Relaxed structures from a DFT study of interstitial W in HfZrO4 (P-1)

They can include metastable forms and reference structures, such as a clean host or a free molecule. Learned potentials proposed many of the starting structures, and made any amorphous part.

A periodic cell (Hf12O48WZr12, charge +4), relaxed in r2SCAN:
73
Lattice="-6.0065 5.1987 -5.2178 -6.0416 -5.2094 -5.2139 -3.3502 0.0228 10.493" pbc="T T T"
O -8.552 -0.883 -6.994
Zr -10.276 0.212 -6.66
Hf -7.446 -2.43 -6.302
Hf -7.419 2.83 -6.287
O -9.069 1.71 -5.952
O -10.929 -1.299 -5.284
O -6.296 -3.99 -5.069
O -6.09 1.084 -5.067
O -11.416 1.254 -5.035
O -8.107 -1.788 -4.409
O -8.131 3.44 -4.373
Hf -4.784 -2.987 -4.092
Hf -9.875 -2.812 -4.093
Hf -9.864 2.373 -4.088
Hf -4.762 2.548 -4.057
Zr -7.063 -0.234 -3.662
Zr -12.061 -0.263 -3.639
O -8.688 0.867 -3.373
O -5.083 -1.062 -3.137
O -10.448 -1.386 -2.665
O -5.377 3.952 -2.672
O -5.777 1.426 -2.466
O -5.852 -3.697 -2.429
O -10.956 1.315 -2.447
O -2.5 -0.876 -1.801
O -12.778 -0.961 -1.727
O -7.516 -0.884 -1.747
O -7.68 4.34 -1.75
Zr -4.28 0.226 -1.475
Zr -14.441 0.18 -1.403
Zr -9.375 0.188 -1.449
Hf -6.484 2.838 -1.052
Hf -6.569 -2.475 -0.899
O -8.198 1.743 -0.803
O -3.077 1.713 -0.811
O -8.256 -3.481 -0.702
O -10.052 -1.309 -0.069
O -4.939 -1.29 -0.142
O -10.527 1.266 0.121
O -5.382 1.265 0.15
O -12.42 -1.709 0.84
O -7.214 3.457 0.835
O -7.228 -1.766 0.99
Hf -8.932 2.417 1.06
Hf -8.957 -2.839 1.175
Zr -11.248 -0.217 1.514
Zr -6.016 -0.165 1.527
Zr -1.004 -0.218 1.555
O -7.782 0.876 1.755
O -2.693 0.879 1.848
O -7.792 -4.362 1.892
O -12.936 0.861 1.894
O -9.692 -1.378 2.491
O -4.558 -1.36 2.551
O -9.472 3.838 2.597
O -10.212 1.46 2.695
O -10.058 -3.865 2.834
O -4.998 1.333 2.777
Zr -8.731 0.224 3.435
O -6.827 -0.796 3.761
Zr -3.397 0.206 3.757
Hf -5.551 -2.467 4.161
Hf -5.544 2.789 4.203
O -7.267 -3.503 4.539
O -7.243 1.563 4.599
O -9.096 -1.363 5.079
O -4.025 -1.301 5.184
O -9.165 3.872 5.196
O -4.493 1.246 5.422
W -7.557 -0.191 5.577
O -6.336 -1.658 6.062
Zr -4.878 -0.201 6.922
O -6.795 0.96 7.018

A periodic cell (Hf12O48WZr12, charge +4, atomic moments summing to 1.8 μB), relaxed in r2SCAN:
73
Lattice="-6.0065 5.1987 -5.2178 -6.0416 -5.2094 -5.2139 -3.3502 0.0228 10.493" pbc="T T T"
O -8.533 -0.885 -7.006
Zr -10.261 0.212 -6.667
Hf -7.419 -2.433 -6.31
Hf -7.426 2.86 -6.307
O -9.049 1.706 -5.96
O -10.918 -1.297 -5.291
O -6.292 -4.005 -5.086
O -6.027 1.065 -5.053
O -11.394 1.261 -5.039
O -8.084 -1.783 -4.415
O -8.122 3.451 -4.392
Hf -4.773 -2.99 -4.11
Hf -9.856 -2.805 -4.098
Hf -9.848 2.377 -4.089
Hf -4.759 2.561 -4.067
Zr -7.047 -0.234 -3.667
Zr -12.048 -0.257 -3.644
O -8.663 0.88 -3.374
O -5.074 -1.064 -3.125
O -10.434 -1.377 -2.674
O -5.368 3.955 -2.682
O -5.768 1.434 -2.467
O -5.839 -3.698 -2.439
O -10.94 1.323 -2.445
O -7.504 -0.882 -1.757
O -2.495 -0.852 -1.8
O -7.678 4.33 -1.765
O -12.78 -0.974 -1.746
Zr -9.362 0.197 -1.451
Zr -4.271 0.242 -1.462
Zr -14.444 0.179 -1.43
Hf -6.476 2.844 -1.055
Hf -6.544 -2.466 -0.912
O -8.181 1.737 -0.79
O -3.06 1.72 -0.799
O -8.218 -3.485 -0.707
O -10.046 -1.298 -0.082
O -4.92 -1.285 -0.138
O -10.512 1.276 0.129
O -5.372 1.27 0.154
O -12.407 -1.73 0.832
O -7.214 3.478 0.822
O -7.219 -1.74 0.97
Hf -8.932 2.443 1.055
Hf -8.937 -2.833 1.161
Zr -11.255 -0.22 1.495
Zr -5.993 -0.169 1.532
Zr -0.994 -0.213 1.549
O -7.762 0.905 1.785
O -2.671 0.891 1.848
O -7.764 -4.342 1.886
O -12.937 0.843 1.887
O -4.546 -1.357 2.541
O -9.669 -1.346 2.468
O -9.491 3.848 2.573
O -10.187 1.445 2.705
O -10.039 -3.846 2.811
O -4.974 1.339 2.767
Zr -8.725 0.225 3.403
O -6.833 -0.819 3.751
Zr -3.382 0.213 3.752
Hf -5.557 -2.463 4.163
Hf -5.532 2.787 4.187
O -7.248 -3.535 4.536
O -7.203 1.537 4.595
O -9.055 -1.391 5.027
O -4.03 -1.29 5.163
O -9.156 3.863 5.181
O -4.449 1.278 5.404
W -7.502 -0.19 5.64
O -6.338 -1.732 6.127
Zr -4.916 -0.172 6.87
O -6.772 0.969 7.068

A periodic cell (Hf12O48WZr12, charge +2), relaxed in r2SCAN:
73
Lattice="-6.0065 5.1987 -5.2178 -6.0416 -5.2094 -5.2139 -3.3502 0.0228 10.493" pbc="T T T"
O -8.547 -0.888 -7.006
Zr -10.263 0.208 -6.694
Hf -7.406 -2.425 -6.32
Hf -7.411 2.859 -6.339
O -9.068 1.727 -5.993
O -10.932 -1.294 -5.305
O -6.304 -4.019 -5.107
O -6.063 1.118 -5.101
O -11.396 1.265 -5.058
O -8.107 -1.778 -4.41
O -8.118 3.445 -4.399
Hf -9.857 -2.803 -4.102
Hf -9.843 2.377 -4.103
Zr -12.063 -0.249 -3.66
Zr -6.985 -0.245 -3.705
O -8.655 0.87 -3.409
O -5.071 -1.117 -3.055
O -10.447 -1.361 -2.694
O -5.371 3.929 -2.695
O -5.844 -3.714 -2.461
O -10.941 1.34 -2.459
O -5.799 1.413 -2.48
O -12.793 -0.953 -1.774
O -7.518 -0.882 -1.777
O -2.501 -0.831 -1.781
O -7.674 4.336 -1.776
Zr -14.493 0.182 -1.467
Zr -9.358 0.209 -1.483
Zr -4.266 0.258 -1.46
Hf -6.484 2.84 -1.071
Hf -6.537 -2.451 -0.947
O -8.189 1.744 -0.808
O -3.065 1.731 -0.776
O -8.206 -3.48 -0.729
O -10.029 -1.28 -0.098
O -4.926 -1.278 -0.136
O -10.513 1.278 0.109
O -5.388 1.275 0.149
O -12.396 -1.685 0.809
O -7.229 3.486 0.805
O -7.223 -1.735 0.938
Hf -8.962 2.446 1.063
Hf -8.953 -2.823 1.155
Zr -11.217 -0.203 1.503
Zr -6.026 -0.165 1.537
Zr -0.974 -0.219 1.528
O -7.768 0.925 1.775
O -2.671 0.882 1.83
O -7.766 -4.329 1.858
O -12.953 0.803 1.863
O -9.67 -1.344 2.47
O -4.549 -1.347 2.526
O -9.516 3.852 2.547
O -10.204 1.446 2.691
O -10.048 -3.833 2.792
O -4.97 1.349 2.757
Zr -8.675 0.235 3.489
O -6.863 -0.843 3.724
Zr -3.386 0.223 3.743
Hf -5.584 -2.428 4.167
Hf -5.548 2.804 4.181
O -7.271 -3.533 4.497
O -7.189 1.605 4.567
O -9.124 -1.408 5.059
O -4.025 -1.281 5.119
O -9.159 3.882 5.158
O -4.436 1.307 5.38
W -7.553 -0.174 5.703
O -6.298 -1.826 6.172
Hf -8.091 -2.948 6.348
Hf -8.079 2.547 6.385
Zr -5.052 -0.165 6.809
O -6.761 1.068 7.14

A periodic cell (Hf12O48WZr12), relaxed in r2SCAN:
73
Lattice="-6.0065 5.1987 -5.2178 -6.0416 -5.2094 -5.2139 -3.3502 0.0228 10.493" pbc="T T T"
O -8.541 -0.862 -7
Zr -10.317 0.284 -6.797
Hf -7.397 -2.366 -6.322
Hf -7.399 2.787 -6.296
O -9.063 1.703 -5.929
O -10.939 -1.27 -5.345
O -6.14 -3.999 -5.09
O -6.286 1.205 -5.098
O -11.411 1.305 -5.072
O -8.124 -1.753 -4.41
O -8.11 3.469 -4.406
Hf -9.859 -2.801 -4.114
Hf -4.746 -2.677 -4.075
Hf -9.832 2.388 -4.102
Zr -12.035 -0.216 -3.708
Zr -6.99 -0.226 -3.674
O -8.664 0.899 -3.363
O -5.256 3.796 -2.826
O -10.466 -1.345 -2.708
O -5.378 -1.279 -2.668
O -10.976 1.346 -2.451
O -5.848 1.345 -2.465
O -5.95 -3.728 -2.407
O -12.828 -0.99 -1.875
O -7.703 -0.881 -1.778
O -2.55 -0.924 -1.82
O -7.615 4.342 -1.744
Zr -14.56 0.17 -1.628
Zr -9.398 0.232 -1.463
Zr -4.247 0.219 -1.471
Hf -6.469 2.811 -1.057
Hf -6.516 -2.344 -1.023
O -8.238 -3.442 -0.755
O -8.154 1.725 -0.761
O -3.025 1.717 -0.774
O -10.085 -1.265 -0.081
O -4.914 -1.265 -0.065
O -5.372 1.295 0.142
O -10.451 1.32 0.168
O -7.284 -1.67 0.829
W -13.794 -0.087 0.823
O -7.218 3.497 0.797
O -12.404 -1.727 0.899
Hf -8.983 -2.779 1.116
Hf -8.901 2.398 1.123
Zr -6.03 -0.225 1.558
Zr -0.953 -0.192 1.582
Zr -11.134 -0.132 1.619
O -7.741 -4.243 1.813
O -2.67 0.929 1.849
O -7.727 0.914 1.864
O -12.655 1.267 2.037
O -4.449 -1.343 2.534
O -9.621 3.857 2.469
O -9.562 -1.342 2.562
O -10.137 -3.808 2.746
O -10.001 1.377 2.81
O -4.969 1.368 2.769
O -6.807 -0.976 3.412
Zr -8.473 0.207 3.752
Zr -3.372 0.247 3.75
Hf -5.588 -2.399 4.192
Hf -5.582 2.825 4.15
O -7.248 1.667 4.511
O -7.171 -3.694 4.635
O -4.031 -1.27 5.119
O -9.121 3.832 5.073
O -9.168 -1.288 5.167
O -4.505 1.297 5.368
O -6.409 -1.599 5.972
Hf -8.087 2.254 6.359
Zr -5.165 -0.203 6.75
O -6.872 0.882 7.122

A periodic cell (Hf12O48WZr12, charge +6), relaxed in r2SCAN:
73
Lattice="-6.0065 5.1987 -5.2178 -6.0416 -5.2094 -5.2139 -3.3502 0.0228 10.493" pbc="T T T"
O -8.596 -0.919 -7.092
Zr -10.313 0.112 -6.685
Hf -7.447 -2.414 -6.33
O -9.023 1.85 -6.346
Hf -7.059 2.818 -5.807
O -10.928 -1.295 -5.316
O -6.363 -3.92 -5.146
O -11.285 1.296 -5.094
O -6.138 1.286 -4.989
O -8.12 -1.754 -4.448
O -8.116 3.486 -4.336
Hf -5.001 -2.764 -4.244
Hf -9.848 -2.822 -4.127
Hf -9.891 2.461 -4.044
Zr -12.019 -0.197 -3.684
Zr -6.945 -0.235 -3.707
O -8.662 0.884 -3.555
O -5.332 -1.375 -2.734
O -10.462 -1.335 -2.725
O -5.284 3.86 -2.684
O -5.812 -3.865 -2.517
O -5.79 1.346 -2.464
O -10.923 1.379 -2.391
O -2.551 -1.141 -1.925
O -12.804 -0.881 -1.805
O -7.603 -0.873 -1.824
O -7.618 4.348 -1.767
Zr -9.292 0.16 -1.615
Zr -4.3 0.214 -1.487
Zr -14.391 0.33 -1.449
Hf -6.423 -2.383 -1.067
Hf -6.45 2.817 -1.106
O -8.118 -3.444 -0.774
O -3.059 1.67 -0.816
O -8.286 1.774 -0.82
O -4.845 -1.269 -0.085
O -10.002 -1.14 -0.116
O -5.41 1.288 0.122
O -10.712 1.582 0.597
O -12.306 -1.711 0.828
O -7.163 -1.681 0.806
O -7.174 3.527 0.784
Hf -8.77 2.442 1.035
Hf -8.822 -2.763 1.086
Zr -11.05 -0.375 1.537
Zr -6.014 -0.159 1.543
Zr -0.904 -0.129 1.62
O -2.627 0.906 1.817
O -12.848 1.055 1.846
O -7.736 -4.279 1.854
O -7.837 0.889 1.871
W -11.686 2.435 2.375
O -9.56 -1.378 2.537
O -4.464 -1.324 2.528
O -9.844 3.614 2.454
O -4.945 1.384 2.738
O -10.054 -3.893 2.768
O -10.251 1.297 2.994
O -6.731 -0.854 3.52
Zr -3.323 0.289 3.723
Zr -8.382 0.222 3.784
Hf -5.53 -2.336 4.147
Hf -5.552 2.856 4.115
O -7.3 -3.393 4.527
O -7.272 1.782 4.492
O -9.19 -1.24 5.133
O -4.067 -1.154 5.125
O -9 4.053 5.25
O -4.41 1.437 5.331
O -6.374 -1.717 6.175
Hf -7.89 2.404 6.46
Zr -5.017 0.05 6.71
O -6.806 0.858 7.102

A periodic cell (Hf12O48WZr12, charge +1, atomic moments summing to 0.9 μB), relaxed in r2SCAN:
73
Lattice="-6.0065 5.1987 -5.2178 -6.0416 -5.2094 -5.2139 -3.3502 0.0228 10.493" pbc="T T T"
O -8.571 -0.938 -7.047
Zr -10.267 0.206 -6.699
Hf -7.404 -2.423 -6.317
Hf -7.378 2.828 -6.33
O -9.043 1.697 -5.994
O -10.932 -1.293 -5.304
O -6.294 -3.999 -5.106
O -6.125 1.192 -5.094
O -11.393 1.277 -5.086
O -8.139 -1.757 -4.424
O -8.109 3.45 -4.423
Hf -9.859 -2.818 -4.088
Hf -9.841 2.39 -4.122
Zr -12.058 -0.241 -3.68
Zr -7.023 -0.236 -3.676
O -8.685 0.908 -3.381
O -5.253 -1.32 -2.869
O -10.471 -1.353 -2.695
O -5.363 3.904 -2.687
O -5.853 -3.83 -2.478
O -10.983 1.353 -2.461
O -5.803 1.386 -2.45
O -12.827 -0.992 -1.817
O -7.631 -0.884 -1.775
O -2.516 -0.873 -1.8
O -7.671 4.307 -1.791
Zr -14.483 0.198 -1.471
Zr -9.396 0.227 -1.475
Zr -4.241 0.272 -1.46
Hf -6.496 -2.403 -1.054
Hf -6.481 2.825 -1.062
O -8.171 -3.485 -0.765
O -8.193 1.737 -0.785
O -3.025 1.694 -0.712
O -10.049 -1.285 -0.108
O -4.91 -1.279 -0.129
O -10.517 1.289 0.135
O -5.373 1.291 0.149
O -12.416 -1.62 0.75
O -7.233 -1.715 0.802
O -7.246 3.512 0.788
Hf -8.92 -2.814 1.117
Hf -8.951 2.424 1.087
Zr -11.187 -0.206 1.52
Zr -6.021 -0.22 1.526
Zr -0.964 -0.224 1.529
O -2.641 0.892 1.843
O -7.723 0.956 1.8
O -7.747 -4.303 1.854
O -12.899 0.871 1.888
O -9.639 -1.352 2.459
O -4.449 -1.35 2.505
O -9.539 3.859 2.541
O -10.128 1.402 2.724
O -10.025 -3.839 2.798
O -4.946 1.344 2.764
O -6.807 -0.971 3.372
Zr -8.566 0.188 3.557
Zr -3.361 0.222 3.743
Hf -5.59 -2.39 4.138
Hf -5.563 2.796 4.176
O -7.261 -3.533 4.509
O -7.16 1.512 4.617
O -9.15 -1.372 5.06
O -4.052 -1.272 5.127
O -9.146 3.909 5.151
O -4.428 1.31 5.382
W -7.774 -0.083 5.985
O -6.379 -1.697 6.119
Hf -8.098 -2.943 6.353
Hf -8.054 2.559 6.389
Zr -5.07 -0.143 6.823
O -6.661 1.199 7.246

A periodic cell (Hf12O48WZr12, charge +3, atomic moments summing to 0.9 μB), relaxed in r2SCAN:
73
Lattice="-6.0065 5.1987 -5.2178 -6.0416 -5.2094 -5.2139 -3.3502 0.0228 10.493" pbc="T T T"
O -8.557 -0.898 -6.994
Zr -10.273 0.207 -6.671
Hf -7.419 -2.433 -6.302
Hf -7.424 2.841 -6.305
O -9.068 1.705 -5.957
O -10.935 -1.3 -5.286
O -6.304 -4.014 -5.079
O -6.068 1.086 -5.061
O -11.409 1.255 -5.038
O -8.107 -1.78 -4.402
O -8.132 3.442 -4.38
Hf -4.765 -2.979 -4.114
Hf -9.868 -2.812 -4.088
Hf -9.86 2.373 -4.086
Hf -4.751 2.532 -4.066
Zr -7.034 -0.239 -3.672
Zr -12.065 -0.262 -3.64
O -8.672 0.869 -3.377
O -5.07 -1.063 -3.108
O -10.448 -1.376 -2.669
O -5.38 3.943 -2.68
O -5.797 1.426 -2.459
O -5.847 -3.697 -2.439
O -10.952 1.32 -2.443
O -12.796 -0.972 -1.753
O -7.515 -0.884 -1.754
O -2.515 -0.862 -1.782
O -7.684 4.336 -1.754
Zr -9.371 0.196 -1.452
Zr -4.28 0.247 -1.461
Zr -14.475 0.171 -1.432
Hf -6.492 2.839 -1.051
Hf -6.557 -2.467 -0.911
O -8.201 1.743 -0.794
O -3.068 1.714 -0.774
O -8.236 -3.486 -0.706
O -10.047 -1.299 -0.076
O -4.936 -1.287 -0.134
O -10.525 1.268 0.127
O -5.389 1.267 0.161
O -12.42 -1.691 0.822
O -7.23 3.468 0.829
O -7.23 -1.757 0.973
Hf -8.955 2.428 1.075
Hf -8.961 -2.84 1.175
Zr -11.239 -0.216 1.519
Zr -6.028 -0.171 1.545
Zr -0.998 -0.223 1.549
O -7.785 0.891 1.77
O -7.78 -4.349 1.88
O -12.949 0.83 1.889
O -2.682 0.883 1.854
O -9.686 -1.368 2.487
O -4.555 -1.36 2.542
O -9.516 3.847 2.573
O -10.21 1.447 2.711
O -10.057 -3.859 2.821
O -4.987 1.339 2.774
Zr -8.714 0.22 3.462
O -6.84 -0.822 3.741
Zr -3.401 0.21 3.759
Hf -5.576 -2.458 4.17
Hf -5.551 2.793 4.197
O -7.275 -3.536 4.52
O -7.221 1.576 4.587
O -9.091 -1.401 5.065
O -4.039 -1.292 5.16
O -9.168 3.865 5.181
O -4.468 1.278 5.412
W -7.505 -0.18 5.646
O -6.325 -1.788 6.126
Zr -4.988 -0.186 6.874
O -6.769 1.04 7.108

A periodic cell (Hf12O48WZr12, charge +5, atomic moments summing to 1 μB), relaxed in r2SCAN:
73
Lattice="-6.0065 5.1987 -5.2178 -6.0416 -5.2094 -5.2139 -3.3502 0.0228 10.493" pbc="T T T"
O -8.547 -0.881 -7.006
Zr -10.278 0.213 -6.653
Hf -7.457 -2.435 -6.303
Hf -7.439 2.851 -6.285
O -9.062 1.702 -5.946
O -10.925 -1.298 -5.282
O -6.298 -3.983 -5.069
O -6.059 1.063 -5.053
O -11.413 1.256 -5.03
O -8.094 -1.787 -4.417
O -8.139 3.451 -4.385
Hf -4.804 -2.995 -4.082
Hf -9.873 -2.809 -4.095
Hf -9.864 2.374 -4.083
Hf -4.788 2.571 -4.051
Zr -12.057 -0.263 -3.637
Zr -7.079 -0.228 -3.649
O -8.686 0.878 -3.361
O -5.093 -1.056 -3.151
O -10.445 -1.391 -2.662
O -5.38 3.961 -2.671
O -5.766 1.432 -2.466
O -5.856 -3.697 -2.424
O -10.954 1.312 -2.441
O -2.506 -0.869 -1.817
O -7.69 4.329 -1.756
O -12.778 -0.97 -1.72
O -7.513 -0.886 -1.745
Zr -4.289 0.223 -1.467
Zr -14.429 0.184 -1.401
Zr -9.373 0.184 -1.442
Hf -6.482 2.842 -1.05
Hf -6.57 -2.477 -0.892
O -8.19 1.732 -0.789
O -3.078 1.713 -0.824
O -8.252 -3.485 -0.696
O -10.063 -1.313 -0.069
O -4.937 -1.292 -0.141
O -10.527 1.267 0.128
O -5.379 1.266 0.151
O -12.426 -1.75 0.842
O -7.214 3.467 0.831
O -7.232 -1.751 0.993
Hf -8.926 2.435 1.047
Hf -8.948 -2.838 1.17
Zr -11.283 -0.23 1.494
Zr -5.996 -0.168 1.52
Zr -1.016 -0.211 1.562
O -7.772 0.891 1.78
O -7.788 -4.357 1.9
O -12.941 0.867 1.897
O -2.693 0.888 1.853
O -9.689 -1.357 2.479
O -4.565 -1.361 2.552
O -9.468 3.836 2.602
O -10.211 1.455 2.695
O -10.051 -3.852 2.832
O -5 1.33 2.776
Zr -8.771 0.235 3.368
O -6.833 -0.798 3.776
Zr -3.395 0.204 3.757
Hf -5.543 -2.482 4.156
Hf -5.533 2.782 4.193
O -7.257 -3.506 4.558
O -7.241 1.509 4.608
O -9.058 -1.346 5.049
O -4.032 -1.304 5.187
O -9.17 3.871 5.199
O -4.488 1.246 5.42
W -7.532 -0.204 5.581
O -6.349 -1.628 6.07
Zr -4.845 -0.188 6.927
O -6.812 0.913 6.994

A periodic cell (Hf12O48WZr12, charge +6), relaxed in r2SCAN:
73
Lattice="-6.0065 5.1987 -5.2178 -6.0416 -5.2094 -5.2139 -3.3502 0.0228 10.493" pbc="T T T"
O -8.547 -0.869 -7.044
Zr -10.283 0.236 -6.717
Hf -7.388 -2.379 -6.294
Hf -7.372 2.734 -6.173
O -9.078 1.706 -5.967
O -10.925 -1.285 -5.328
O -6.251 -3.901 -5.055
O -11.414 1.27 -5.07
O -6.247 1.295 -5.112
O -8.08 -1.729 -4.442
O -8.115 3.465 -4.367
Hf -9.758 -2.743 -4.245
Hf -4.771 -2.789 -4.089
Hf -9.815 2.341 -4.091
Hf -4.755 2.488 -4.075
Zr -12.057 -0.241 -3.706
Zr -6.89 -0.213 -3.672
O -8.593 0.869 -3.374
O -10.466 -1.521 -2.714
O -5.288 -1.34 -2.688
O -5.344 3.876 -2.703
O -5.888 -3.83 -2.471
O -10.91 1.221 -2.473
O -5.713 1.349 -2.472
O -7.595 -0.911 -1.774
O -7.612 4.296 -1.788
O -12.72 -0.859 -1.745
O -2.519 -0.924 -1.738
Zr -9.266 0.185 -1.488
Zr -4.298 0.155 -1.438
Zr -14.35 0.25 -1.322
Hf -11.508 -2.228 -1.059
Hf -6.431 2.807 -1.059
Hf -6.46 -2.42 -1.036
O -3.044 1.721 -0.915
O -8.256 -3.436 -0.707
O -8.148 1.718 -0.747
O -10.028 -1.259 -0.061
O -4.911 -1.281 -0.075
O -10.472 1.335 0.149
O -5.345 1.276 0.218
O -12.431 -1.705 0.785
O -7.231 3.479 0.807
O -7.199 -1.736 0.922
Hf -8.829 2.303 1.142
Hf -8.858 -2.781 1.172
Zr -11.269 -0.193 1.537
Zr -5.981 -0.232 1.54
Zr -0.92 -0.194 1.511
O -2.774 0.874 1.825
O -12.912 0.972 1.848
O -7.793 -4.355 1.883
O -7.775 0.835 1.905
O -9.637 -1.357 2.529
O -4.527 -1.447 2.541
O -10.182 1.372 2.743
O -9.394 3.738 2.669
O -9.975 -3.846 2.907
O -5.182 1.044 3.241
O -6.824 -0.854 3.594
Zr -8.822 0.185 3.638
Zr -3.204 0.208 3.722
Hf -5.467 -2.594 4.121
O -7.249 -3.381 4.522
O -7.277 1.607 4.469
W -6.146 0.21 5
O -4.27 -1.053 5.116
O -9.148 -1.23 5.16
O -9.114 3.946 5.221
O -4.639 1.311 5.574
O -6.385 -1.43 5.975
O -6.814 0.799 6.757
Zr -4.775 -0.237 7.28

A periodic cell (Hf12O48WZr12, charge +5, atomic moments summing to 1 μB), relaxed in r2SCAN:
73
Lattice="-6.0065 5.1987 -5.2178 -6.0416 -5.2094 -5.2139 -3.3502 0.0228 10.493" pbc="T T T"
O -8.59 -0.928 -7.083
Zr -10.304 0.132 -6.683
Hf -7.437 -2.416 -6.328
O -9.006 1.83 -6.31
Hf -7.105 2.839 -5.907
O -10.927 -1.293 -5.308
O -6.358 -3.919 -5.138
O -11.29 1.297 -5.09
O -6.162 1.299 -5.018
O -8.117 -1.749 -4.444
O -8.105 3.489 -4.342
Hf -4.975 -2.771 -4.238
Hf -9.841 -2.824 -4.125
Hf -9.868 2.463 -4.061
Zr -12.014 -0.197 -3.677
Zr -6.938 -0.22 -3.718
O -8.666 0.88 -3.538
O -5.338 -1.37 -2.741
O -10.457 -1.34 -2.718
O -5.29 3.86 -2.673
O -5.823 -3.86 -2.509
O -5.802 1.348 -2.468
O -10.925 1.378 -2.386
O -2.563 -1.087 -1.929
O -12.794 -0.876 -1.797
O -7.605 -0.869 -1.825
O -7.619 4.345 -1.758
Zr -9.294 0.168 -1.605
Zr -4.281 0.214 -1.505
Zr -14.413 0.306 -1.45
Hf -6.428 -2.378 -1.071
Hf -6.449 2.816 -1.093
O -8.127 -3.442 -0.776
O -3.052 1.672 -0.805
O -8.283 1.772 -0.802
O -4.848 -1.269 -0.093
O -10.007 -1.144 -0.112
O -5.4 1.288 0.122
O -10.724 1.581 0.583
O -12.321 -1.713 0.824
O -7.167 -1.688 0.807
O -7.173 3.519 0.798
Hf -8.83 -2.774 1.094
Hf -8.78 2.44 1.065
Zr -11.065 -0.378 1.543
Zr -6.009 -0.167 1.54
Zr -0.901 -0.149 1.612
O -7.741 -4.292 1.848
O -2.623 0.904 1.824
O -7.807 0.889 1.863
O -12.871 1.02 1.872
W -11.657 2.421 2.362
O -9.56 -1.39 2.534
O -4.456 -1.33 2.527
O -9.773 3.654 2.508
O -4.94 1.379 2.741
O -10.057 -3.89 2.77
O -10.187 1.262 2.933
O -6.734 -0.856 3.504
Zr -3.324 0.282 3.729
Zr -8.396 0.23 3.779
Hf -5.554 2.851 4.121
Hf -5.544 -2.334 4.156
O -7.309 -3.403 4.514
O -7.273 1.778 4.479
O -9.184 -1.244 5.133
O -4.062 -1.163 5.14
O -4.416 1.427 5.339
O -9.009 4.05 5.255
O -6.385 -1.671 6.161
Hf -7.936 2.421 6.437
Zr -5.045 0.028 6.724
O -6.809 0.912 7.099

A periodic cell (Hf12O48WZr12, charge +5, atomic moments summing to 0.9 μB), relaxed in r2SCAN:
73
Lattice="-6.0065 5.1987 -5.2178 -6.0416 -5.2094 -5.2139 -3.3502 0.0228 10.493" pbc="T T T"
O -8.572 -0.939 -6.982
Zr -10.271 0.213 -6.711
Hf -7.407 -2.476 -6.266
Hf -7.355 2.741 -6.24
O -9.07 1.738 -5.997
O -10.951 -1.275 -5.277
O -6.322 -3.956 -5.077
O -6.248 1.238 -5.104
O -11.364 1.312 -5.104
O -8.128 -1.773 -4.382
O -8.085 3.479 -4.377
Hf -9.843 -2.774 -4.14
Hf -9.79 2.441 -4.111
Hf -4.76 2.421 -4.088
Zr -6.926 -0.251 -3.668
Zr -11.894 -0.041 -3.675
O -8.624 0.904 -3.394
O -5.309 -1.376 -2.692
O -5.361 3.832 -2.685
O -10.368 -1.294 -2.619
O -5.884 -3.859 -2.467
O -5.798 1.342 -2.48
O -10.947 1.421 -2.501
O -2.357 -0.884 -1.847
O -12.696 -0.937 -1.697
O -7.59 -0.83 -1.728
O -7.594 4.331 -1.654
Zr -9.308 0.241 -1.529
Zr -4.232 0.165 -1.5
Zr -14.546 0.236 -1.394
Hf -6.465 -2.392 -1.066
Hf -6.397 2.752 -1.079
Hf -11.229 -2.296 -0.802
O -3.071 1.696 -0.789
O -8.21 -3.424 -0.744
O -8.217 1.804 -0.715
O -4.87 -1.278 -0.084
O -10.696 1.189 0.046
O -9.853 -1.204 0.071
O -5.386 1.251 0.104
O -12.332 -1.819 0.836
O -7.155 -1.782 0.916
Hf -9.324 2.287 0.919
O -7.068 3.375 0.975
Hf -8.83 -2.868 1.205
Zr -6.001 -0.249 1.507
Zr -11.24 -0.258 1.645
Zr -0.918 -0.189 1.554
O -12.96 0.815 1.842
O -7.852 0.927 1.813
O -7.726 -4.434 1.852
O -2.793 0.861 1.9
O -9.599 -1.433 2.618
O -4.489 -1.265 2.561
O -10.182 1.28 2.733
O -5.396 1.652 2.663
W -7.253 2.599 2.66
O -9.112 3.544 2.665
O -10.053 -3.945 2.769
O -6.813 -0.772 3.486
Zr -8.652 0.029 3.793
Zr -3.241 0.157 3.787
Hf -5.712 -2.343 4.126
O -7.388 -3.428 4.419
O -7.439 1.831 4.353
O -9.181 -1.324 5.219
O -4.069 -1.287 5.186
O -9.121 3.946 5.224
O -4.434 1.284 5.359
O -6.327 -1.794 6.082
Hf -8.076 -2.82 6.401
Zr -5.262 -0.158 6.759
O -6.919 0.859 6.978
